Relaxed structures from a DFT study of Co at the Σ13 (431)[-111] symmetric tilt grain boundary in fcc Cu

They can include metastable forms and reference structures, such as a clean host or a free molecule. Learned potentials proposed many of the starting structures, and made any amorphous part.

A periodic cell (CoCu203, net moment 1.9 μB), relaxed in r2SCAN with the first 30 atoms held:
204
Lattice="8.2576 5.2632 0 -2.0644 10.5264 0 0 0 24.3957" pbc="T T T"
Cu -0.011 1.46 0
Cu 4.099 2.841 0
Cu 1.796 4.2 0
Cu 4.048 5.269 0
Cu 2.053 6.723 0
Cu -0.03 8.105 0
Cu 6.164 8.105 0
Cu 3.86 9.463 0
Cu -0.081 10.531 0
Cu 6.112 10.532 0
Cu 4.118 11.986 0
Cu 5.925 14.727 0
Cu 0.014 5.767 1.167
Cu 6.208 5.767 1.167
Cu 2.079 11.029 1.167
Cu 2.089 2.034 1.319
Cu 4.154 7.297 1.319
Cu 6.218 12.56 1.319
Cu -0.046 3.351 1.593
Cu 2.018 8.614 1.593
Cu 4.084 13.877 1.593
Cu -0.046 3.351 22.803
Cu 2.018 8.614 22.803
Cu 4.084 13.877 22.803
Cu 2.089 2.034 23.076
Cu 4.154 7.297 23.076
Cu 6.218 12.56 23.076
Cu 0.014 5.767 23.229
Cu 6.208 5.767 23.229
Cu 2.079 11.029 23.229
Cu 4.132 4.707 2.214
Cu 0.003 9.97 2.214
Cu 6.196 9.97 2.214
Cu 0.051 0.905 2.393
Cu 2.115 6.169 2.393
Cu 4.179 11.431 2.393
Cu 0.012 7.604 2.752
Cu 6.206 7.604 2.752
Cu 2.077 12.867 2.751
Cu 2.031 3.762 3.069
Cu 4.096 9.024 3.071
Cu 6.161 14.288 3.071
Cu 0.018 5.154 3.514
Cu 6.211 5.154 3.514
Cu 2.083 10.417 3.515
Cu 2.085 1.343 3.802
Cu 4.149 6.606 3.804
Cu 6.213 11.868 3.804
Cu 0.001 2.736 4.136
Cu 2.066 8 4.137
Cu 4.13 13.262 4.136
Cu 4.118 4.141 4.565
Cu -0.01 9.404 4.565
Cu 6.183 9.404 4.566
Cu 0.013 0.312 4.862
Cu 2.078 5.576 4.863
Cu 4.143 10.837 4.864
Cu 0.012 6.991 5.212
Cu 6.206 6.992 5.212
Cu 2.078 12.255 5.212
Cu 2.057 3.144 5.566
Cu 4.121 8.405 5.569
Cu 6.185 13.668 5.567
Cu 0 4.549 5.935
Cu 6.192 4.548 5.935
Cu 2.063 9.814 5.938
Cu 4.133 5.987 6.261
Cu 0.005 11.253 6.259
Cu 6.198 11.251 6.262
Cu 0.011 2.13 6.626
Cu 2.076 7.395 6.626
Cu 4.141 12.658 6.627
Cu 4.12 3.544 6.984
Cu -0.009 8.807 6.985
Cu 6.185 8.807 6.985
Cu 2.055 4.964 7.332
Cu 4.122 10.225 7.332
Cu 6.184 15.488 7.331
Cu 0.015 6.394 7.634
Cu 6.207 6.394 7.633
Cu 2.081 11.657 7.637
Cu 2.063 2.542 8.055
Cu 4.131 7.8 8.057
Cu 6.196 13.067 8.059
Cu -0.017 3.935 8.392
Cu 2.052 9.194 8.395
Cu 4.113 14.458 8.394
Cu 4.117 5.381 8.683
Co -0.008 10.648 8.689
Cu 6.181 10.646 8.683
Cu 0.032 1.514 9.121
Cu 2.102 6.773 9.126
Cu 4.167 12.038 9.125
Cu 4.116 2.929 9.441
Cu -0.008 8.194 9.443
Cu 6.181 8.195 9.443
Cu 2.018 4.369 9.805
Cu 4.084 9.631 9.805
Cu 6.149 14.899 9.807
Cu 0.005 5.828 9.993
Cu 6.195 5.83 9.993
Cu 2.074 11.093 10.001
Cu 2.108 1.916 10.591
Cu 4.175 7.181 10.597
Cu 6.241 12.446 10.596
Cu -0.027 3.24 10.872
Cu 2.038 8.504 10.873
Cu 4.102 13.767 10.872
Cu 4.115 4.764 11.031
Cu -0.012 10.024 11.041
Cu 6.181 10.03 11.032
Cu 0.263 1.06 12.148
Cu 4.388 11.587 12.144
Cu 2.07 3.801 12.196
Cu 0.076 5.255 12.209
Cu 6.267 5.256 12.209
Cu 2.326 6.325 12.153
Cu 0.023 7.682 12.189
Cu 6.216 7.683 12.183
Cu 4.134 9.065 12.198
Cu 2.14 10.517 12.216
Cu 2.087 12.946 12.185
Cu 6.197 14.328 12.2
Cu 4.1 4.751 13.365
Cu -0.028 10.013 13.374
Cu 6.166 10.013 13.366
Cu -0.036 3.215 13.511
Cu 2.028 8.478 13.515
Cu 4.092 13.742 13.512
Cu 2.097 1.902 13.781
Cu 4.161 7.165 13.78
Cu 6.223 12.427 13.779
Cu -0.019 5.813 14.42
Cu 6.175 5.814 14.419
Cu 2.045 11.078 14.424
Cu 1.998 4.351 14.589
Cu 4.062 9.615 14.589
Cu 6.127 14.877 14.591
Cu 6.168 8.18 14.949
Cu 4.104 2.917 14.95
Cu -0.025 8.178 14.953
Cu 0.022 1.496 15.268
Cu 2.086 6.759 15.27
Cu 4.15 12.023 15.27
Cu 4.096 5.367 15.713
Cu -0.033 10.631 15.717
Cu 6.16 10.63 15.713
Cu -0.033 3.914 16.002
Cu 2.032 9.178 16.003
Cu 4.096 14.442 16.002
Cu 2.052 2.524 16.332
Cu 4.117 7.787 16.332
Cu 6.181 13.049 16.333
Cu 0.001 6.381 16.766
Cu 6.194 6.382 16.765
Cu 2.066 11.646 16.768
Cu 2.039 4.947 17.062
Cu 4.104 10.211 17.062
Cu 6.168 15.473 17.063
Cu 4.106 3.533 17.412
Cu -0.023 8.795 17.413
Cu 6.171 8.796 17.411
Cu 0.001 2.12 17.767
Cu 2.065 7.383 17.768
Cu 4.13 12.647 17.768
Cu 4.122 5.976 18.133
Cu -0.006 11.24 18.135
Cu 6.187 11.239 18.133
Cu -0.011 4.537 18.461
Cu 6.182 4.537 18.462
Cu 2.053 9.801 18.462
Cu 2.047 3.131 18.826
Cu 4.112 8.394 18.825
Cu 6.176 13.657 18.826
Cu 0.005 6.981 19.183
Cu 6.199 6.982 19.183
Cu 2.07 12.246 19.184
Cu 0.007 0.303 19.532
Cu 2.071 5.566 19.532
Cu 4.135 10.83 19.531
Cu 4.111 4.133 19.832
Cu -0.018 9.396 19.832
Cu 6.175 9.396 19.831
Cu -0.004 2.727 20.259
Cu 2.061 7.99 20.259
Cu 4.125 13.254 20.26
Cu 2.08 1.334 20.593
Cu 4.144 6.597 20.592
Cu 6.208 11.86 20.592
Cu 0.013 5.146 20.882
Cu 6.207 5.147 20.882
Cu 2.077 10.41 20.882
Cu 2.027 3.756 21.323
Cu 4.091 9.019 21.323
Cu 6.156 14.282 21.323
Cu 0.01 7.598 21.642
Cu 6.203 7.598 21.641
Cu 2.074 12.862 21.642
Cu 0.049 0.899 22.005
Cu 2.114 6.162 22.005
Cu 4.178 11.425 22.005
Cu 4.128 4.7 22.184
Cu -0.002 9.962 22.184
Cu 6.192 9.962 22.184

A periodic cell (CoCu203, net moment 1.9 μB), relaxed in r2SCAN with the first 30 atoms held:
204
Lattice="8.2576 5.2632 0 -2.0644 10.5264 0 0 0 24.3957" pbc="T T T"
Cu -0.011 1.46 0
Cu 4.099 2.841 0
Cu 1.796 4.2 0
Cu 4.048 5.269 0
Cu 2.053 6.723 0
Cu -0.03 8.105 0
Cu 6.164 8.105 0
Cu 3.86 9.463 0
Cu -0.081 10.531 0
Cu 6.112 10.532 0
Cu 4.118 11.986 0
Cu 5.925 14.727 0
Cu 0.014 5.767 1.167
Cu 6.208 5.767 1.167
Cu 2.079 11.029 1.167
Cu 2.089 2.034 1.319
Cu 4.154 7.297 1.319
Cu 6.218 12.56 1.319
Cu -0.046 3.351 1.593
Cu 2.018 8.614 1.593
Cu 4.084 13.877 1.593
Cu -0.046 3.351 22.803
Cu 2.018 8.614 22.803
Cu 4.084 13.877 22.803
Cu 2.089 2.034 23.076
Cu 4.154 7.297 23.076
Cu 6.218 12.56 23.076
Cu 0.014 5.767 23.229
Cu 6.208 5.767 23.229
Cu 2.079 11.029 23.229
Cu 4.131 4.706 2.213
Cu 0.003 9.97 2.214
Cu 6.196 9.969 2.214
Cu 0.051 0.904 2.393
Cu 2.115 6.167 2.392
Cu 4.179 11.43 2.393
Cu 0.012 7.603 2.752
Cu 6.205 7.603 2.752
Cu 2.077 12.867 2.752
Cu 2.031 3.76 3.07
Cu 4.096 9.024 3.071
Cu 6.16 14.287 3.071
Cu 0.018 5.153 3.514
Cu 6.211 5.152 3.514
Cu 2.083 10.416 3.515
Cu 2.085 1.342 3.804
Cu 4.148 6.604 3.803
Cu 6.213 11.868 3.804
Cu 0.001 2.734 4.136
Cu 2.066 7.997 4.136
Cu 4.13 13.26 4.138
Cu 4.118 4.139 4.566
Cu -0.011 9.402 4.566
Cu 6.182 9.402 4.565
Cu 0.014 0.31 4.863
Cu 2.078 5.573 4.863
Cu 4.143 10.837 4.864
Cu 0.013 6.99 5.212
Cu 6.204 6.99 5.211
Cu 2.078 12.253 5.212
Cu 2.056 3.141 5.568
Cu 4.12 8.403 5.569
Cu 6.185 13.666 5.569
Cu 0 4.548 5.935
Cu 6.193 4.547 5.934
Cu 2.064 9.81 5.935
Cu 4.133 5.985 6.262
Cu 0.004 11.249 6.26
Cu 6.197 11.249 6.261
Cu 0.009 2.13 6.624
Cu 2.075 7.391 6.625
Cu 4.138 12.656 6.631
Cu 4.12 3.54 6.989
Cu -0.01 8.806 6.984
Cu 6.184 8.806 6.984
Cu 2.057 4.959 7.334
Cu 4.12 10.224 7.332
Cu 6.184 15.487 7.331
Cu 0.015 6.393 7.633
Cu 6.208 6.394 7.633
Cu 2.078 11.654 7.636
Cu 2.063 2.535 8.057
Cu 4.13 7.799 8.056
Cu 6.195 13.062 8.058
Cu -0.018 3.93 8.391
Cu 2.048 9.189 8.39
Cu 4.113 14.457 8.392
Cu 4.116 5.381 8.685
Cu -0.013 10.644 8.683
Cu 6.18 10.644 8.682
Cu 0.032 1.509 9.122
Cu 2.099 6.773 9.125
Cu 4.164 12.035 9.133
Cu -0.01 8.193 9.442
Cu 6.183 8.193 9.441
Co 4.114 2.929 9.459
Cu 2.015 4.365 9.803
Cu 4.083 9.626 9.803
Cu 6.149 14.895 9.802
Cu 0.002 5.827 9.989
Cu 6.195 5.827 9.992
Cu 2.066 11.078 9.993
Cu 2.104 1.911 10.599
Cu 4.174 7.188 10.598
Cu 6.245 12.447 10.599
Cu -0.029 3.236 10.874
Cu 2.037 8.503 10.876
Cu 4.109 13.777 10.871
Cu 4.112 4.78 11.039
Cu -0.017 10.023 11.034
Cu 6.178 10.028 11.03
Cu 4.387 11.593 12.138
Cu 0.259 1.062 12.168
Cu 2.068 3.803 12.194
Cu 0.072 5.258 12.205
Cu 6.266 5.261 12.211
Cu 2.323 6.328 12.171
Cu 0.023 7.684 12.19
Cu 6.214 7.688 12.185
Cu 4.131 9.071 12.198
Cu 2.136 10.527 12.212
Cu 2.089 12.954 12.165
Cu 6.199 14.332 12.198
Cu 4.1 4.752 13.371
Cu -0.028 10.018 13.368
Cu 6.162 10.018 13.364
Cu -0.036 3.222 13.513
Cu 2.028 8.488 13.515
Cu 4.091 13.743 13.511
Cu 2.1 1.906 13.779
Cu 4.162 7.168 13.778
Cu 6.222 12.43 13.778
Cu -0.019 5.816 14.416
Cu 6.174 5.816 14.421
Cu 2.046 11.079 14.424
Cu 1.998 4.353 14.589
Cu 4.063 9.617 14.59
Cu 6.126 14.88 14.589
Cu -0.026 8.181 14.949
Cu 6.169 8.183 14.949
Cu 4.105 2.917 14.95
Cu 0.022 1.498 15.267
Cu 2.086 6.761 15.266
Cu 4.15 12.024 15.27
Cu 4.096 5.369 15.715
Cu -0.033 10.632 15.715
Cu 6.162 10.633 15.712
Cu -0.033 3.918 16.002
Cu 2.031 9.179 16.004
Cu 4.096 14.443 16.002
Cu 2.052 2.525 16.332
Cu 4.117 7.788 16.331
Cu 6.181 13.052 16.332
Cu 0.001 6.383 16.764
Cu 6.194 6.384 16.766
Cu 2.065 11.646 16.768
Cu 2.04 4.949 17.061
Cu 4.104 10.212 17.062
Cu 6.168 15.476 17.062
Cu 4.106 3.534 17.412
Cu -0.023 8.797 17.412
Cu 6.171 8.798 17.411
Cu 0.001 2.121 17.766
Cu 2.065 7.384 17.767
Cu 4.129 12.648 17.767
Cu 4.122 5.978 18.134
Cu -0.007 11.241 18.134
Cu 6.187 11.241 18.133
Cu -0.011 4.539 18.461
Cu 6.181 4.539 18.462
Cu 2.053 9.801 18.462
Cu 2.047 3.132 18.826
Cu 4.112 8.395 18.825
Cu 6.176 13.658 18.826
Cu 0.005 6.983 19.182
Cu 6.199 6.983 19.183
Cu 2.07 12.246 19.184
Cu 0.006 0.304 19.531
Cu 2.071 5.567 19.531
Cu 4.135 10.83 19.531
Cu 4.11 4.134 19.831
Cu -0.019 9.397 19.831
Cu 6.175 9.397 19.831
Cu -0.004 2.728 20.259
Cu 2.06 7.991 20.259
Cu 4.125 13.254 20.259
Cu 2.079 1.335 20.592
Cu 4.144 6.598 20.592
Cu 6.208 11.861 20.592
Cu 0.013 5.148 20.882
Cu 6.206 5.148 20.882
Cu 2.077 10.411 20.882
Cu 2.027 3.756 21.323
Cu 4.092 9.019 21.323
Cu 6.155 14.283 21.323
Cu 0.009 7.599 21.641
Cu 6.203 7.599 21.642
Cu 2.074 12.862 21.642
Cu 0.049 0.9 22.005
Cu 2.113 6.163 22.004
Cu 4.178 11.426 22.005
Cu 4.128 4.7 22.184
Cu -0.002 9.963 22.183
Cu 6.192 9.963 22.183

A periodic cell (CoCu203, net moment 1.9 μB), relaxed in r2SCAN with the first 30 atoms held:
204
Lattice="8.2576 5.2632 0 -2.0644 10.5264 0 0 0 24.3957" pbc="T T T"
Cu -0.011 1.46 0
Cu 4.099 2.841 0
Cu 1.796 4.2 0
Cu 4.048 5.269 0
Cu 2.053 6.723 0
Cu -0.03 8.105 0
Cu 6.164 8.105 0
Cu 3.86 9.463 0
Cu -0.081 10.531 0
Cu 6.112 10.532 0
Cu 4.118 11.986 0
Cu 5.925 14.727 0
Cu 0.014 5.767 1.167
Cu 6.208 5.767 1.167
Cu 2.079 11.029 1.167
Cu 2.089 2.034 1.319
Cu 4.154 7.297 1.319
Cu 6.218 12.56 1.319
Cu -0.046 3.351 1.593
Cu 2.018 8.614 1.593
Cu 4.084 13.877 1.593
Cu -0.046 3.351 22.803
Cu 2.018 8.614 22.803
Cu 4.084 13.877 22.803
Cu 2.089 2.034 23.076
Cu 4.154 7.297 23.076
Cu 6.218 12.56 23.076
Cu 0.014 5.767 23.229
Cu 6.208 5.767 23.229
Cu 2.079 11.029 23.229
Cu 4.132 4.708 2.215
Cu 0.003 9.971 2.214
Cu 6.197 9.972 2.214
Cu 0.051 0.906 2.393
Cu 2.115 6.169 2.392
Cu 4.179 11.433 2.393
Cu 0.012 7.605 2.751
Cu 6.206 7.605 2.752
Cu 2.077 12.868 2.752
Cu 2.032 3.762 3.07
Cu 4.096 9.026 3.069
Cu 6.16 14.289 3.07
Cu 0.019 5.155 3.515
Cu 6.212 5.156 3.515
Cu 2.083 10.42 3.515
Cu 2.085 1.344 3.804
Cu 4.149 6.607 3.804
Cu 6.213 11.871 3.804
Cu 0.002 2.737 4.138
Cu 2.065 8.001 4.135
Cu 4.13 13.264 4.137
Cu 4.119 4.143 4.566
Cu -0.01 9.406 4.565
Cu 6.183 9.406 4.566
Cu 0.014 0.313 4.865
Cu 2.079 5.576 4.862
Cu 4.143 10.841 4.863
Cu 0.012 6.994 5.212
Cu 6.206 6.993 5.213
Cu 2.077 12.258 5.214
Cu 2.058 3.144 5.567
Cu 4.121 8.408 5.566
Cu 6.186 13.67 5.569
Cu 0 4.552 5.936
Cu 6.194 4.551 5.936
Cu 2.064 9.816 5.934
Cu 4.134 5.99 6.262
Cu 0.005 11.254 6.263
Cu 6.198 11.253 6.261
Cu 0.011 2.135 6.627
Cu 2.075 7.399 6.622
Cu 4.139 12.662 6.626
Cu 4.121 3.55 6.989
Cu -0.009 8.81 6.984
Cu 6.185 8.81 6.984
Cu 2.056 4.965 7.332
Cu 4.121 10.229 7.33
Cu 6.184 15.491 7.333
Cu 0.015 6.396 7.635
Cu 6.209 6.397 7.635
Cu 2.079 11.661 7.635
Cu 2.067 2.547 8.06
Cu 4.131 7.806 8.053
Cu 6.194 13.067 8.056
Cu -0.016 3.937 8.398
Cu 2.05 9.203 8.389
Cu 4.114 14.462 8.396
Cu 4.118 5.387 8.687
Cu -0.011 10.65 8.684
Cu 6.182 10.648 8.683
Cu 0.039 1.516 9.12
Cu 2.098 6.784 9.115
Cu 4.165 12.039 9.121
Cu 4.12 2.93 9.445
Cu -0.013 8.203 9.438
Cu 6.183 8.196 9.441
Co 2.022 4.382 9.823
Cu 4.087 9.634 9.802
Cu 6.148 14.898 9.806
Cu 0.005 5.842 9.998
Cu 6.206 5.834 9.997
Cu 2.073 11.091 9.997
Cu 2.111 1.919 10.594
Cu 4.176 7.181 10.584
Cu 6.236 12.445 10.59
Cu -0.025 3.232 10.876
Cu 2.041 8.508 10.864
Cu 4.108 13.762 10.874
Cu 4.135 4.761 11.036
Cu -0.01 10.029 11.034
Cu 6.183 10.029 11.032
Cu 2.323 6.311 12.095
Cu 0.269 1.056 12.166
Cu 2.074 3.792 12.212
Cu 0.078 5.246 12.211
Cu 6.283 5.25 12.212
Cu 0.024 7.675 12.174
Cu 6.216 7.677 12.184
Cu 4.138 9.059 12.193
Cu 2.145 10.511 12.213
Cu 4.393 11.583 12.158
Cu 2.088 12.939 12.179
Cu 6.205 14.322 12.196
Cu 4.104 4.745 13.367
Cu -0.022 10.007 13.367
Cu 6.166 10.009 13.366
Cu -0.037 3.212 13.518
Cu 2.028 8.461 13.502
Cu 4.094 13.737 13.511
Cu 2.098 1.895 13.791
Cu 4.154 7.156 13.774
Cu 6.229 12.424 13.779
Cu -0.018 5.807 14.421
Cu 6.172 5.811 14.42
Cu 2.047 11.074 14.421
Cu 2 4.345 14.599
Cu 4.06 9.608 14.584
Cu 6.128 14.875 14.587
Cu -0.023 8.173 14.948
Cu 6.165 8.175 14.948
Cu 4.106 2.913 14.951
Cu 0.019 1.491 15.271
Cu 2.085 6.754 15.272
Cu 4.151 12.018 15.267
Cu 4.096 5.364 15.713
Cu -0.032 10.625 15.714
Cu 6.16 10.626 15.712
Cu -0.034 3.91 16.005
Cu 2.032 9.174 15.999
Cu 4.098 14.438 16.002
Cu 2.052 2.518 16.337
Cu 4.116 7.783 16.331
Cu 6.182 13.046 16.331
Cu 0.001 6.378 16.767
Cu 6.194 6.379 16.766
Cu 2.066 11.642 16.766
Cu 2.039 4.944 17.066
Cu 4.103 10.207 17.06
Cu 6.169 15.47 17.062
Cu 4.107 3.53 17.412
Cu -0.022 8.792 17.411
Cu 6.17 8.792 17.411
Cu 0 2.116 17.769
Cu 2.065 7.381 17.767
Cu 4.13 12.643 17.766
Cu 4.122 5.974 18.133
Cu -0.007 11.236 18.134
Cu 6.187 11.236 18.132
Cu -0.012 4.534 18.462
Cu 6.182 4.535 18.461
Cu 2.053 9.798 18.46
Cu 2.047 3.128 18.827
Cu 4.112 8.392 18.825
Cu 6.176 13.654 18.825
Cu 0.005 6.979 19.183
Cu 6.198 6.98 19.184
Cu 2.07 12.243 19.183
Cu 0.006 0.3 19.532
Cu 2.071 5.565 19.532
Cu 4.135 10.827 19.53
Cu 4.11 4.131 19.831
Cu -0.018 9.393 19.831
Cu 6.175 9.394 19.831
Cu -0.004 2.725 20.26
Cu 2.061 7.988 20.259
Cu 4.125 13.251 20.259
Cu 2.079 1.332 20.593
Cu 4.144 6.596 20.592
Cu 6.208 11.858 20.591
Cu 0.013 5.145 20.882
Cu 6.206 5.145 20.882
Cu 2.077 10.408 20.882
Cu 2.027 3.754 21.323
Cu 4.091 9.018 21.323
Cu 6.156 14.28 21.323
Cu 0.009 7.597 21.641
Cu 6.203 7.597 21.642
Cu 2.074 12.86 21.642
Cu 0.049 0.897 22.005
Cu 2.113 6.161 22.005
Cu 4.178 11.425 22.005
Cu 4.127 4.698 22.184
Cu -0.002 9.961 22.184
Cu 6.191 9.961 22.184

A periodic cell (CoCu203, net moment 1.9 μB), relaxed in r2SCAN with the first 30 atoms held:
204
Lattice="8.2576 5.2632 0 -2.0644 10.5264 0 0 0 24.3957" pbc="T T T"
Cu -0.011 1.46 0
Cu 4.099 2.841 0
Cu 1.796 4.2 0
Cu 4.048 5.269 0
Cu 2.053 6.723 0
Cu -0.03 8.105 0
Cu 6.164 8.105 0
Cu 3.86 9.463 0
Cu -0.081 10.531 0
Cu 6.112 10.532 0
Cu 4.118 11.986 0
Cu 5.925 14.727 0
Cu 0.014 5.767 1.167
Cu 6.208 5.767 1.167
Cu 2.079 11.029 1.167
Cu 2.089 2.034 1.319
Cu 4.154 7.297 1.319
Cu 6.218 12.56 1.319
Cu -0.046 3.351 1.593
Cu 2.018 8.614 1.593
Cu 4.084 13.877 1.593
Cu -0.046 3.351 22.803
Cu 2.018 8.614 22.803
Cu 4.084 13.877 22.803
Cu 2.089 2.034 23.076
Cu 4.154 7.297 23.076
Cu 6.218 12.56 23.076
Cu 0.014 5.767 23.229
Cu 6.208 5.767 23.229
Cu 2.079 11.029 23.229
Cu 4.132 4.707 2.213
Cu 0.004 9.971 2.214
Cu 6.197 9.971 2.214
Cu 0.051 0.905 2.393
Cu 2.116 6.168 2.392
Cu 4.179 11.432 2.393
Cu 0.013 7.605 2.751
Cu 6.207 7.605 2.752
Cu 2.078 12.867 2.751
Cu 2.032 3.762 3.071
Cu 4.097 9.025 3.07
Cu 6.161 14.289 3.07
Cu 0.019 5.155 3.515
Cu 6.213 5.155 3.515
Cu 2.084 10.417 3.515
Cu 2.086 1.344 3.803
Cu 4.15 6.606 3.803
Cu 6.214 11.87 3.803
Cu 0.003 2.737 4.137
Cu 2.067 7.998 4.135
Cu 4.132 13.263 4.137
Cu 4.12 4.141 4.564
Cu -0.009 9.405 4.566
Cu 6.184 9.405 4.565
Cu 0.016 0.313 4.862
Cu 2.08 5.575 4.863
Cu 4.145 10.839 4.863
Cu 0.014 6.992 5.212
Cu 6.208 6.992 5.213
Cu 2.079 12.255 5.211
Cu 2.059 3.143 5.569
Cu 4.122 8.405 5.566
Cu 6.188 13.67 5.568
Cu 0.003 4.551 5.935
Cu 6.197 4.551 5.936
Cu 2.067 9.812 5.934
Cu 4.136 5.988 6.26
Cu 0.007 11.251 6.261
Cu 6.2 11.253 6.261
Cu 0.013 2.133 6.626
Cu 2.077 7.395 6.626
Cu 4.142 12.661 6.627
Cu 4.125 3.545 6.981
Cu -0.005 8.807 6.984
Cu 6.187 8.809 6.982
Cu 2.059 4.963 7.333
Cu 4.123 10.226 7.33
Cu 6.189 15.49 7.331
Cu 0.018 6.396 7.636
Cu 6.211 6.396 7.636
Cu 2.082 11.656 7.632
Cu 2.071 2.54 8.055
Cu 4.132 7.803 8.052
Cu 6.197 13.069 8.056
Cu -0.011 3.935 8.392
Cu 6.182 3.941 8.396
Cu 2.052 9.196 8.392
Cu 4.121 5.38 8.682
Cu -0.009 10.645 8.682
Cu 6.186 10.649 8.681
Cu 0.041 1.515 9.12
Cu 2.104 6.773 9.126
Cu 4.168 12.04 9.118
Cu 4.126 2.933 9.437
Cu -0.01 8.196 9.441
Cu 6.188 8.203 9.435
Cu 2.021 4.368 9.809
Cu 4.086 9.639 9.801
Cu 6.148 14.899 9.806
Cu 0.008 5.83 9.997
Cu 6.204 5.843 10.002
Cu 2.073 11.094 9.994
Cu 2.115 1.924 10.586
Cu 4.178 7.193 10.575
Cu 6.24 12.446 10.589
Cu -0.029 3.239 10.872
Cu 2.039 8.512 10.866
Cu 4.1 13.768 10.869
Cu -0.012 10.033 11.031
Cu 6.182 10.031 11.032
Co 4.114 4.774 11.053
Cu 0.267 1.061 12.144
Cu 2.325 6.323 12.11
Cu 4.388 11.586 12.139
Cu 2.062 3.796 12.201
Cu 6.279 5.248 12.217
Cu 0.074 5.254 12.214
Cu 0.023 7.682 12.175
Cu 6.209 7.676 12.175
Cu 4.133 9.063 12.193
Cu 2.14 10.517 12.212
Cu 2.079 12.945 12.18
Cu 6.202 14.323 12.195
Cu 4.097 4.747 13.38
Cu -0.031 10.012 13.364
Cu 6.162 10.01 13.365
Cu -0.048 3.209 13.511
Cu 2.022 8.471 13.507
Cu 4.084 13.732 13.508
Cu 2.089 1.898 13.786
Cu 4.152 7.161 13.774
Cu 6.22 12.425 13.778
Cu -0.027 5.813 14.424
Cu 6.166 5.814 14.423
Cu 2.039 11.075 14.422
Cu 1.991 4.349 14.59
Cu 4.056 9.611 14.585
Cu 6.12 14.876 14.584
Cu -0.029 8.178 14.947
Cu 4.099 2.912 14.956
Cu 6.159 8.178 14.95
Cu 0.014 1.493 15.27
Cu 2.08 6.757 15.272
Cu 4.145 12.019 15.27
Cu 4.09 5.366 15.722
Cu -0.038 10.628 15.713
Cu 6.154 10.628 15.713
Cu -0.039 3.913 16.002
Cu 2.027 9.175 16.001
Cu 4.091 14.439 16.001
Cu 2.046 2.521 16.334
Cu 4.111 7.785 16.331
Cu 6.176 13.049 16.329
Cu -0.004 6.381 16.767
Cu 6.19 6.381 16.767
Cu 2.061 11.642 16.767
Cu 2.034 4.945 17.064
Cu 4.099 10.208 17.061
Cu 6.164 15.471 17.061
Cu 4.102 3.53 17.414
Cu -0.027 8.794 17.41
Cu 6.167 8.794 17.412
Cu -0.003 2.118 17.768
Cu 2.061 7.381 17.769
Cu 4.126 12.645 17.767
Cu 4.119 5.976 18.137
Cu -0.011 11.238 18.133
Cu 6.183 11.238 18.132
Cu -0.016 4.536 18.462
Cu 6.178 4.536 18.461
Cu 2.049 9.798 18.461
Cu 2.043 3.129 18.827
Cu 4.109 8.393 18.825
Cu 6.173 13.656 18.825
Cu 0.002 6.981 19.183
Cu 6.196 6.981 19.184
Cu 2.066 12.243 19.184
Cu 0.003 0.301 19.531
Cu 2.068 5.565 19.532
Cu 4.132 10.828 19.53
Cu 4.108 4.131 19.832
Cu -0.021 9.395 19.831
Cu 6.172 9.395 19.831
Cu -0.006 2.726 20.26
Cu 2.059 7.989 20.259
Cu 4.123 13.252 20.259
Cu 2.077 1.332 20.592
Cu 4.142 6.597 20.594
Cu 6.206 11.859 20.592
Cu 0.011 5.146 20.882
Cu 6.204 5.146 20.882
Cu 2.075 10.409 20.882
Cu 2.026 3.755 21.324
Cu 4.09 9.018 21.323
Cu 6.154 14.281 21.322
Cu 0.008 7.597 21.641
Cu 6.202 7.598 21.642
Cu 2.073 12.86 21.642
Cu 0.048 0.898 22.005
Cu 2.113 6.161 22.005
Cu 4.177 11.425 22.005
Cu 4.126 4.698 22.184
Cu -0.003 9.961 22.184
Cu 6.191 9.961 22.184
